Relaxed structures: Fm-3m Pt(111) on P63/mmc Re(0001)

1 cell of Pt(111) on 1 of Re(0001), with [01-1] along [11-20]; the film is strained by −1.1% and −1.1% in the plane and +1.8% along its normal. The learned potential PET-MAD placed the film on the substrate, for up to three pairs of terminations. DFT then relaxed up to 6 Å on each side of the interface, with the rest of the substrate held and the rest of the film rigid, and the same atoms of each slab alone.

The interface (Pt6Re6), relaxed in r2SCAN+rVV10:
12
Lattice="2.751 0 0 -1.3755 2.3824 0 0 0 38.4" pbc="T T F"
Re 0 1.589 6.824
Re 1.375 0.795 8.943
Re 0 1.588 11.204
Re 1.379 0.793 13.372
Re 0.009 1.587 15.668
Re 1.394 0.788 17.801
Pt 0.015 1.585 20.001
Pt -1.346 2.378 22.346
Pt 1.408 0.792 24.663
Pt -0.001 1.609 26.957
Pt 0 0.021 29.247
Pt 1.372 0.817 31.576

The strained slab of Fm-3m Pt(111) alone (Pt6), relaxed in r2SCAN+rVV10:
6
Lattice="2.751 0 0 -1.3755 2.3824 0 0 0 25.6" pbc="T T F"
Pt 0.096 1.541 7.05
Pt -1.28 2.354 9.373
Pt 1.431 0.804 11.663
Pt 0.056 1.606 13.942
Pt 0.057 0.018 16.232
Pt 1.429 0.814 18.561
